Relaxed structures: Pm-3m YbIn(100) on Pnma Sr3GeO(010)

4 cells of YbIn(100) on 1 of Sr3GeO(010), with [001] along [100]; the film is strained by −4.7% and −4.9% in the plane and +8.2% along its normal. The learned potential PET-MAD placed the film on the substrate, for up to three pairs of terminations. DFT then relaxed up to 6 Å on each side of the interface, with the rest of the substrate held and the rest of the film rigid, and the same atoms of each slab alone.

The interface (10 Ge, 16 In, 10 O, 30 Sr and 16 Yb atoms), relaxed in r2SCAN+rVV10:
82
Lattice="7.1166 0 0 0 7.1282 0 0 0 56" pbc="T T F"
O 3.639 3.915 7.326
Sr 5.51 5 7.524
Sr 2.041 5.384 7.567
Sr 3.467 2.792 9.353
Sr 7.018 0.613 9.629
Ge 3.856 6.902 9.639
Ge 0.242 3.669 9.68
Sr 5.536 5.107 11.775
Sr 2.006 5.509 11.761
O 0.027 0.052 12.097
O 3.579 3.509 12.169
Sr 5.129 1.579 12.455
Sr 1.606 1.997 12.459
Ge 3.441 0.027 14.653
Ge 6.999 3.537 14.653
Sr 3.603 3.969 14.653
Sr 0.045 6.723 14.653
Sr 5.167 1.61 16.876
Sr 1.608 1.954 16.876
O 0 0 17.17
O 3.558 3.564 17.17
Sr 5.508 5.174 17.465
Sr 1.95 5.518 17.465
Sr 7.072 0.405 19.687
Sr 3.513 3.159 19.687
Ge 0.117 3.591 19.687
Ge 3.675 7.101 19.687
Sr 5.508 5.174 21.91
Sr 1.95 5.518 21.91
O 0 0 22.205
O 3.558 3.564 22.205
Sr 5.167 1.61 22.499
Sr 1.608 1.954 22.499
Ge 3.441 0.027 24.722
Ge 6.999 3.537 24.722
Sr 3.603 3.969 24.722
Sr 0.045 6.723 24.722
Sr 5.22 1.656 26.907
Sr 1.639 1.926 26.906
O 3.561 3.527 27.195
O 0.004 0.042 27.263
Sr 5.443 5.237 27.555
Sr 1.9 5.472 27.567
Ge 0.126 3.668 29.581
Ge 3.708 6.904 29.685
Sr 3.53 2.837 29.803
Sr 7.077 0.648 29.91
Sr 5.449 5.089 31.818
Sr 1.923 5.22 31.812
O 3.641 3.682 31.928
In 3.717 0.095 33.923
In 0.121 0.157 33.931
In 3.649 3.079 33.935
In 0.155 3.134 33.966
Yb 1.908 5.236 35.744
Yb 5.482 5.225 35.739
Yb 1.932 1.654 36.11
Yb 5.457 1.675 36.104
In 0.144 3.557 37.946
In 3.692 3.561 37.98
In 0.136 6.907 37.969
In 3.699 6.894 37.955
Yb 1.919 1.668 40.033
Yb 5.477 1.668 40.033
Yb 1.919 5.232 40.033
Yb 5.477 5.232 40.033
In 0.14 3.45 42.057
In 3.698 3.45 42.057
In 0.14 7.014 42.057
In 3.698 7.014 42.057
Yb 1.92 1.665 44.198
Yb 5.478 1.665 44.198
Yb 1.92 5.229 44.198
Yb 5.478 5.229 44.198
In 0.142 3.447 46.385
In 3.7 3.447 46.385
In 0.142 7.011 46.385
In 3.7 7.011 46.385
Yb 1.922 1.663 48.407
Yb 5.48 1.663 48.407
Yb 1.922 5.227 48.407
Yb 5.48 5.227 48.407

The strained slab of Pm-3m YbIn(100) alone (16 In and 16 Yb atoms), relaxed in r2SCAN+rVV10:
32
Lattice="7.1166 0 0 0 7.1282 0 0 0 28" pbc="T T F"
In 0.061 3.307 6.907
In 3.852 3.308 6.907
In 0.063 7.125 6.907
In 3.851 7.123 6.907
Yb 1.957 5.215 8.628
Yb 1.957 1.652 8.825
Yb 5.515 5.216 8.808
Yb 5.516 1.652 9.023
In 0.247 3.509 10.86
In 3.667 3.508 10.86
In 0.247 6.923 10.86
In 3.668 6.924 10.86
Yb 1.957 1.652 12.957
Yb 5.515 1.652 12.957
Yb 1.957 5.216 12.957
Yb 5.515 5.216 12.957
In 0.178 3.434 14.98
In 3.736 3.434 14.98
In 0.178 6.998 14.98
In 3.736 6.998 14.98
Yb 1.958 1.65 17.121
Yb 5.516 1.65 17.121
Yb 1.958 5.214 17.121
Yb 5.516 5.214 17.121
In 0.18 3.432 19.308
In 3.738 3.432 19.308
In 0.18 6.996 19.308
In 3.738 6.996 19.308
Yb 1.96 1.648 21.33
Yb 5.518 1.648 21.33
Yb 1.96 5.212 21.33
Yb 5.518 5.212 21.33

The interface (10 Ge, 16 In, 10 O, 30 Sr and 16 Yb atoms), relaxed in r2SCAN+rVV10:
82
Lattice="7.1166 0 0 0 7.1282 0 0 0 56" pbc="T T F"
O 3.639 3.915 7.139
Sr 5.51 5 7.338
Sr 2.041 5.384 7.38
Sr 3.467 2.792 9.167
Sr 7.018 0.613 9.443
Ge 0.242 3.669 9.493
Ge 3.856 6.902 9.453
Sr 5.536 5.107 11.589
Sr 2.006 5.509 11.575
O 0.027 0.052 11.911
O 3.579 3.509 11.983
Sr 5.129 1.579 12.268
Sr 1.606 1.997 12.273
Ge 3.441 0.027 14.467
Ge 6.999 3.537 14.467
Sr 3.603 3.969 14.467
Sr 0.045 6.723 14.467
Sr 5.167 1.61 16.689
Sr 1.608 1.954 16.689
O 0 0 16.984
O 3.558 3.564 16.984
Sr 5.508 5.174 17.279
Sr 1.95 5.518 17.279
Sr 7.072 0.405 19.501
Sr 3.513 3.159 19.501
Ge 0.117 3.591 19.501
Ge 3.675 7.101 19.501
Sr 5.508 5.174 21.724
Sr 1.95 5.518 21.724
O 0 0 22.018
O 3.558 3.564 22.018
Sr 5.167 1.61 22.313
Sr 1.608 1.954 22.313
Ge 3.441 0.027 24.535
Ge 6.999 3.537 24.535
Sr 3.603 3.969 24.535
Sr 0.045 6.723 24.535
Sr 5.255 1.691 26.705
Sr 1.61 1.955 26.693
O 0.003 0.041 27.09
O 3.561 3.528 27.07
Sr 5.442 5.271 27.374
Sr 1.916 5.516 27.393
Ge 0.121 3.598 29.29
Sr 3.506 2.87 29.542
Sr 7.09 0.601 29.76
Ge 3.673 6.904 29.761
Sr 5.454 4.827 31.55
Sr 1.841 4.959 31.574
O 3.608 3.371 32.165
Yb 3.643 1.202 32.79
Yb 0.07 0.442 34.169
Yb 3.635 4.034 34.389
Yb 0.078 4.021 34.819
In 2.048 2.002 36.133
In 5.223 2.003 36.138
In 2.048 6.05 36.163
In 5.226 6.044 36.175
Yb 0.079 0.477 38.235
Yb 0.077 4.034 38.19
Yb 3.634 4.03 38.225
Yb 3.635 0.474 38.471
In 1.856 2.254 40.362
In 5.414 2.254 40.362
In 1.856 5.818 40.362
In 5.414 5.818 40.362
Yb 0.077 0.472 42.386
Yb 3.635 0.472 42.386
Yb 0.077 4.036 42.386
Yb 3.635 4.036 42.386
In 1.856 2.254 44.519
In 5.415 2.254 44.519
In 1.856 5.818 44.519
In 5.415 5.818 44.519
Yb 0.079 0.472 46.591
Yb 3.638 0.472 46.591
Yb 0.079 4.036 46.591
Yb 3.638 4.036 46.591
In 1.856 2.252 48.67
In 5.414 2.252 48.67
In 1.856 5.817 48.67
In 5.414 5.817 48.67

The strained slab of Pm-3m YbIn(100) alone (16 In and 16 Yb atoms), relaxed in r2SCAN+rVV10:
32
Lattice="7.1166 0 0 0 7.1282 0 0 0 28" pbc="T T F"
Yb 0.086 0.51 7.004
Yb 3.644 0.51 7.003
Yb 0.085 4.075 6.956
Yb 3.644 4.074 7.02
In 1.849 2.303 8.972
In 5.439 2.302 8.972
In 1.849 5.846 8.972
In 5.438 5.848 8.972
Yb 0.086 0.511 11.072
Yb 3.643 0.511 11.054
Yb 0.085 4.075 11.089
Yb 3.644 4.074 11.066
In 1.864 2.293 13.157
In 5.423 2.293 13.157
In 1.864 5.857 13.157
In 5.423 5.857 13.157
Yb 0.085 0.511 15.18
Yb 3.643 0.511 15.18
Yb 0.085 4.075 15.18
Yb 3.643 4.075 15.18
In 1.865 2.293 17.314
In 5.423 2.293 17.314
In 1.865 5.857 17.314
In 5.423 5.857 17.314
Yb 0.088 0.511 19.386
Yb 3.646 0.511 19.386
Yb 0.088 4.075 19.386
Yb 3.646 4.075 19.386
In 1.864 2.291 21.465
In 5.422 2.291 21.465
In 1.864 5.855 21.465
In 5.422 5.855 21.465
